Relaxed structures from a DFT study of a regular O atom near the interface of amorphous Al2O3 on amorphous InGa3Zn2O8

They can include metastable forms and reference structures, such as a clean host or a free molecule. Learned potentials proposed many of the starting structures, and made any amorphous part.

A reaction's end (Al52Ga30HIn10O158Zn20, charge +1), relaxed in HSE06:
271
Lattice="11 0 0 0 11 0 0 0 25.3497" pbc="T T T"
O 7.886 9.393 0.113
Ga 8.413 3.952 0.247
O 0.258 9.922 0.26
In 2.481 3.915 0.415
Zn 7.555 0.284 0.691
Zn 3.555 0.661 0.668
O 5.49 7.989 0.886
Ga 9.562 9.077 0.886
Ga 5.431 4.893 0.978
O 3.722 5.551 0.972
Ga 3.373 7.414 1.008
O 5.761 3.047 1.213
O 8.993 5.478 1.171
In 10.992 6.207 1.232
O 1.488 7.746 1.169
H 5.317 8.887 1.201
O 8.979 2.831 1.594
O 0.328 0.985 1.735
O 2.977 2.312 1.658
Zn 10.925 2.875 1.666
O 3.3 10.061 1.727
Zn 1.411 9.756 1.881
O 8.952 10.52 2.129
O 6.258 0.255 2.17
O 0.826 4.465 2.275
O 9.849 7.806 2.298
Ga 6.008 1.976 2.659
O 5.9 5.531 2.678
Zn 8.312 6.384 2.782
O 3.849 7.753 2.817
Ga 10.25 0.378 3.131
O 7.237 7.929 3.179
Zn 8.687 3.584 3.313
Ga 2.807 2.01 3.446
Ga 5.564 7.293 3.372
Ga 3.796 9.827 3.48
In 7.288 9.948 3.489
O 0.352 9.842 3.581
O 0.9 6.705 3.843
O 7.259 2.375 3.93
O 4.634 2.516 3.86
Ga 10.683 8.081 3.938
Zn 4.79 4.581 3.95
O 2.827 0.33 4.091
Ga 1.248 4.792 4.051
O 9.957 1.841 4.271
O 8.636 5.178 4.296
Zn 2.732 7.11 4.372
O 5.393 9.658 4.356
O 1.725 2.93 4.553
O 3.074 5.18 4.64
O 8.625 10.645 4.943
O 2.922 8.905 5.049
Zn 1.566 10.341 5.123
Ga 8.268 1.472 5.236
O 5.098 7.157 5.183
Ga 5.449 2.418 5.58
O 5.889 4.227 5.611
O 9.996 8.003 5.605
O 0.482 4.682 5.779
Zn 10.652 2.903 5.885
Ga 4.593 8.808 5.989
O 6.598 1.095 6.098
In 7.786 4.952 6.22
O 8.711 2.818 6.512
In 2.392 3.848 6.51
Zn 4.769 5.82 6.478
Zn 10.724 6.33 6.566
O 4.011 2.434 6.732
In 9.092 9.543 6.714
O 0.542 10.295 6.695
O 4.52 10.412 6.975
O 7.068 9.142 7.211
O 0.931 2.466 7.444
O 1.318 7.07 7.417
Ga 6.283 10.785 7.422
O 9.182 5.686 7.462
O 3.533 5.079 7.727
O 6.296 5.956 7.678
Zn 1.466 0.585 7.787
O 4.212 8.018 7.797
Ga 0.84 8.748 7.771
O 8.833 0.227 8.108
Ga 4.42 1.926 8.444
In 8.046 2.199 8.524
O 10.101 8.805 8.456
O 6.111 1.186 8.687
Zn 2.822 6.675 8.695
Ga 3.846 9.772 8.66
In 6.169 7.805 8.783
O 3.141 0.727 8.874
O 2.021 9.523 8.895
Ga 5.508 4.813 9.028
O 7.162 3.977 9.135
Ga 0.382 2.737 9.229
Zn 8.814 5.116 9.252
O 9.666 3.209 9.546
O 4.487 3.305 9.646
O 5.499 9.727 9.573
O 0.259 0.866 9.695
Ga 9.588 10.951 9.814
O 1.604 3.957 9.856
Ga 9.492 7.911 9.93
O 4.886 6.286 9.986
O 7.774 7.316 9.974
Zn 1.936 0.048 10.369
O 10.063 6.238 10.377
Zn 6.29 0.26 10.564
O 8.216 1.031 10.573
O 2.092 6.911 10.618
Ga 3.083 3.356 10.834
O 9.794 9.479 10.986
In 0.725 5.4 11.21
O 3.008 9.789 11.315
O 2.45 1.75 11.502
In 9.165 2.615 11.696
Zn 7.851 6.318 11.753
Ga 4.459 6.361 11.785
Ga 2.207 8.277 11.885
O 3.581 4.663 12.045
O 5.333 1.024 12.072
O 10.99 3.556 12.077
O 8.197 4.46 12.151
O 6.091 6.917 12.429
Zn 3.695 0.141 12.525
O 10.308 1.068 12.812
Ga 1.085 1.543 12.791
Ga 9.871 9.111 12.848
O 3.502 7.467 12.974
O 8.515 7.854 12.966
O 0.643 8.334 12.986
O 0.681 5.657 13.303
Ga 6.208 1.859 13.418
O 1.99 0.058 13.496
O 8.051 2.109 13.621
Ga 6.762 8.25 13.552
O 6.01 3.665 13.702
Al 0.165 4.073 13.846
Zn 4.134 4.134 13.779
Al 7.841 4.095 13.841
O 6.581 10.04 13.795
O 1.387 2.8 14.036
Al 0.734 7.078 14.278
O 9.732 10.033 14.436
Ga 9.466 0.952 14.575
O 9.55 4.039 14.598
O 7.52 5.611 14.808
Al 3.767 7.508 14.816
O 4.227 5.715 15.017
O 5.543 1.365 15.127
O 5.797 7.621 15.103
O 3.416 9.312 15.086
Al 2.05 10.482 15.131
O 2.122 6.826 15.277
O 10.362 7.296 15.328
Al 6.506 10.85 15.326
O 3.332 3.443 15.515
Al 5.9 5.799 15.63
Al 8.805 6.505 15.73
Al 1.521 2.525 15.809
O 8.097 0.389 15.911
O 10.581 1.922 15.876
O 0.859 4.308 15.865
Al 2.562 5.145 15.854
Al 9.992 9.007 15.936
O 2.339 0.963 16.037
O 0.727 9.662 16.023
O 8.308 8.226 16.091
Al 4.843 2.715 16.163
Al 9.882 3.587 16.375
O 5.869 4.141 16.492
O 5.787 9.814 16.534
Al 6.637 8.22 16.735
Al 4.119 9.364 16.727
O 9.071 5.207 16.943
O 8.182 2.903 16.955
O 4.114 7.655 17.015
O 6.758 6.381 17.182
Al 7.394 4.448 17.361
Al 8.066 1.242 17.462
O 2.658 5.312 17.6
O 2.974 10.212 17.641
O 4.403 1.968 17.658
Al 1.221 9.638 17.749
O 1.648 2.585 17.758
Al 2.78 1.045 17.89
Al 2.943 6.982 18.139
O 10.285 9.139 18.085
O 10.44 3.5 18.19
O 1.492 7.977 18.232
O 6.637 0.664 18.328
Al 1.3 4.348 18.349
O 9.471 0.849 18.464
Al 0.035 1.827 18.509
O 6.927 8.546 18.464
O 0.999 0.226 18.565
O 0.242 5.748 18.637
Al 9.569 5.083 18.936
Al 7.351 6.849 18.925
Al 10.849 7.464 18.946
O 7.611 4.793 19.092
O 9.097 6.888 19.066
Al 5.227 1.594 19.203
Al 6.476 10.091 19.347
Al 9.567 10.28 19.311
O 3.481 0.973 19.653
O 4.826 9.382 19.655
O 3.562 6.803 19.764
O 2.028 4.247 20.076
O 6.057 6.444 20.083
O 0.592 1.92 20.223
O 6.02 2.955 20.169
O 8.063 10.117 20.182
Al 1.093 0.169 20.448
Al 6.267 4.732 20.544
O 5.803 0.493 20.605
Al 5.018 7.85 20.607
O 2.215 9.752 20.599
Al 3.871 10.517 20.635
O 9.855 4.735 20.667
O 0.267 7.537 20.671
O 10.542 10.35 20.744
Al 3.044 5.522 20.836
Al 1.405 3.046 21.24
Al 6.685 1.827 21.464
O 4.481 4.706 21.532
Al 0.122 5.855 21.489
Al 1.817 8.158 21.518
O 6.395 8.557 21.571
Al 7.715 9.596 21.838
O 1.866 6.262 21.909
O 3.708 8.117 21.889
O 8.336 2.416 21.971
O 7.252 4.923 22.096
O 1.091 0.435 22.244
Al 8.968 4.264 22.151
O 2.77 2.487 22.293
O 0.473 3.976 22.373
O 3.974 10.969 22.431
Al 10.718 10.207 22.555
Al 4.228 3.393 22.691
O 9.194 9.084 22.686
O 7.225 0.168 22.759
O 5.683 2.381 22.848
O 9.883 6.042 22.753
Al 2.55 0.838 23.028
O 0.9 8.857 23.015
Al 8.54 1.398 23.437
Al 5.471 10.961 23.41
Al 6.7 5.801 23.537
Al 9.384 7.506 23.513
Al 4.286 8.064 23.509
O 10.035 0.512 23.846
O 5.289 6.701 23.899
O 9.317 3.796 23.954
Al 0.088 3.991 24.049
O 5.494 9.309 23.978
O 7.757 7.112 24.083
O 4.172 3.533 24.46
O 2.949 8.138 24.644
O 2.132 0.565 24.681
O 7.571 1.886 24.849
Al 5.778 2.518 24.763
Al 6.637 8.275 24.845
Al 1.117 8.444 24.763
O 5.128 0.855 24.889
O 6.707 4.6 24.915
O 0.976 5.179 24.981
O 10.371 7.721 24.965
O 0.56 2.62 25.068
Al 0.421 0.772 25.201
